Relaxed structures: Fm-3m SrF2(110) on I4mm BaSrTi2O6(100) [perovskite (110)]

2 cells of SrF2(110) on 1 of BaSrTi2O6(100), with [001] along [010]; the film is strained by −2.9% and −3.4% in the plane and +2.8% along its normal. The learned potential PET-MAD placed the film on the substrate, for up to three pairs of terminations. DFT then relaxed up to 6 Å on each side of the interface, with the rest of the substrate held and the rest of the film rigid, and the same atoms of each slab alone.

The interface (7 Ba, 36 F, 42 O, 25 Sr and 14 Ti atoms), relaxed in r2SCAN+rVV10:
124
Lattice="5.5771 0 0 0 7.928 0 0 0 51.2" pbc="T T F"
O 1.207 2.054 6.719
O 4.337 5.779 6.718
Ba 5.574 7.88 7.641
O 2.77 7.865 7.763
Ti 2.512 1.963 7.879
O 2.804 3.895 7.878
Sr 5.548 3.917 7.89
Ti 3.041 5.895 7.887
O 4.341 1.905 9.094
O 1.213 5.858 9.073
O 1.497 1.866 9.368
O 4.062 5.955 9.374
Ti 5.515 1.982 10.603
Ba 2.774 3.931 10.644
O 5.566 3.871 10.6
Ti 0.052 5.98 10.601
O 0.016 7.843 10.611
Sr 2.796 7.917 10.636
O 1.398 1.908 12.006
O 4.179 1.908 12.006
O 1.391 5.872 12.014
O 4.186 5.872 12.014
Ti 2.788 1.984 13.404
O 2.788 3.88 13.404
Sr 0 3.954 13.404
Ti 2.788 5.948 13.404
O 2.788 7.844 13.404
Ba 0 7.895 13.404
O 1.398 1.908 14.802
O 4.179 1.908 14.802
O 1.391 5.872 14.795
O 4.186 5.872 14.795
Ti 0 1.984 16.193
O 0 3.88 16.193
Ba 2.788 3.931 16.193
Ti 0 5.948 16.193
O 0 7.844 16.193
Sr 2.788 7.918 16.193
O 1.398 1.908 17.583
O 4.179 1.908 17.583
O 1.391 5.872 17.59
O 4.186 5.872 17.59
Ti 2.788 1.984 18.981
O 2.788 3.88 18.981
Sr 0 3.954 18.981
Ti 2.788 5.948 18.981
O 2.788 7.844 18.981
Ba 0 7.895 18.981
O 4.214 1.922 20.299
O 1.354 5.871 20.302
O 1.447 1.866 20.468
O 4.139 5.903 20.468
O 0.021 3.863 21.711
Ba 2.806 3.929 21.698
Sr 2.785 7.914 21.667
Ti 0.061 2.026 21.813
Ti 5.537 5.991 21.819
O 5.55 7.824 21.803
O 4.021 1.87 22.902
O 1.595 5.96 22.902
O 1.149 1.933 23.416
O 4.481 5.796 23.464
Ti 2.971 1.955 24.326
Ti 2.656 5.908 24.322
O 2.828 7.86 24.444
O 2.759 3.885 24.452
Ba 0.022 7.876 25.032
Sr 0.049 3.921 25.144
O 4.156 1.986 25.676
O 1.492 5.846 25.689
F 1.41 0.141 27.632
F 1.381 3.721 27.584
F 4.29 4.144 27.554
F 4.256 7.724 27.637
Sr 2.99 1.951 27.798
Sr 2.677 5.914 27.798
Sr 0.046 3.933 29.724
Sr 0.046 7.897 29.734
F 1.497 1.956 29.828
F 4.242 1.959 29.811
F 1.426 5.909 29.813
F 4.17 5.905 29.824
Sr 2.828 1.953 31.898
F 1.402 3.942 31.867
F 4.266 3.925 31.868
Sr 2.84 5.914 31.898
F 1.404 7.889 31.87
F 4.263 7.906 31.868
F 1.471 1.953 33.973
F 4.196 1.952 33.973
Sr 0.045 3.935 33.973
F 1.471 5.917 33.973
F 4.196 5.916 33.973
Sr 0.045 7.899 33.973
Sr 2.834 1.953 36.072
F 1.407 3.934 36.072
F 4.259 3.935 36.072
Sr 2.834 5.917 36.072
F 1.407 7.898 36.072
F 4.259 7.899 36.072
F 1.471 1.953 38.171
F 4.196 1.952 38.171
Sr 0.045 3.935 38.171
F 1.471 5.917 38.171
F 4.196 5.916 38.171
Sr 0.045 7.899 38.171
Sr 2.834 1.952 40.252
F 1.404 3.933 40.28
F 4.266 3.933 40.279
Sr 2.834 5.916 40.252
F 1.404 7.897 40.28
F 4.266 7.897 40.279
F 1.473 1.95 42.348
F 4.194 1.95 42.347
F 1.473 5.914 42.348
F 4.194 5.914 42.347
Sr 0.045 3.932 42.422
Sr 0.045 7.895 42.422
Sr 2.834 1.948 44.332
Sr 2.834 5.912 44.332
F 1.472 3.929 44.461
F 4.2 3.93 44.46
F 1.472 7.893 44.461
F 4.2 7.894 44.46

The strained slab of Fm-3m SrF2(110) alone (36 F and 18 Sr atoms), relaxed in r2SCAN+rVV10:
54
Lattice="5.5771 0 0 0 7.928 0 0 0 30.24" pbc="T T F"
F 1.469 3.937 6.731
F 4.199 3.937 6.729
F 1.468 7.9 6.731
F 4.2 7.901 6.729
Sr 2.833 1.954 6.865
Sr 2.834 5.919 6.863
F 1.471 1.957 8.847
F 4.196 1.957 8.847
Sr 0.044 3.939 8.769
F 1.471 5.92 8.846
F 4.195 5.92 8.845
Sr 0.044 7.902 8.771
Sr 2.834 1.959 10.942
F 1.402 3.94 10.915
F 4.263 3.94 10.916
Sr 2.833 5.923 10.943
F 1.403 7.904 10.915
F 4.264 7.904 10.916
F 1.47 1.96 13.023
F 4.195 1.959 13.023
Sr 0.045 3.941 13.023
F 1.47 5.924 13.023
F 4.195 5.923 13.023
Sr 0.045 7.905 13.023
Sr 2.833 1.959 15.122
F 1.407 3.941 15.122
F 4.259 3.942 15.121
Sr 2.833 5.923 15.122
F 1.407 7.905 15.122
F 4.259 7.906 15.121
F 1.47 1.96 17.22
F 4.195 1.959 17.221
Sr 0.045 3.941 17.221
F 1.47 5.924 17.22
F 4.195 5.923 17.221
Sr 0.045 7.905 17.221
Sr 2.834 1.959 19.302
F 1.403 3.94 19.33
F 4.266 3.94 19.329
Sr 2.834 5.923 19.302
F 1.403 7.904 19.33
F 4.266 7.904 19.329
F 1.472 1.957 21.398
F 4.193 1.956 21.397
F 1.472 5.92 21.398
F 4.193 5.92 21.397
Sr 0.044 3.938 21.471
Sr 0.044 7.902 21.471
Sr 2.833 1.954 23.381
Sr 2.833 5.918 23.381
F 1.471 3.936 23.511
F 4.199 3.937 23.51
F 1.471 7.9 23.511
F 4.199 7.901 23.51
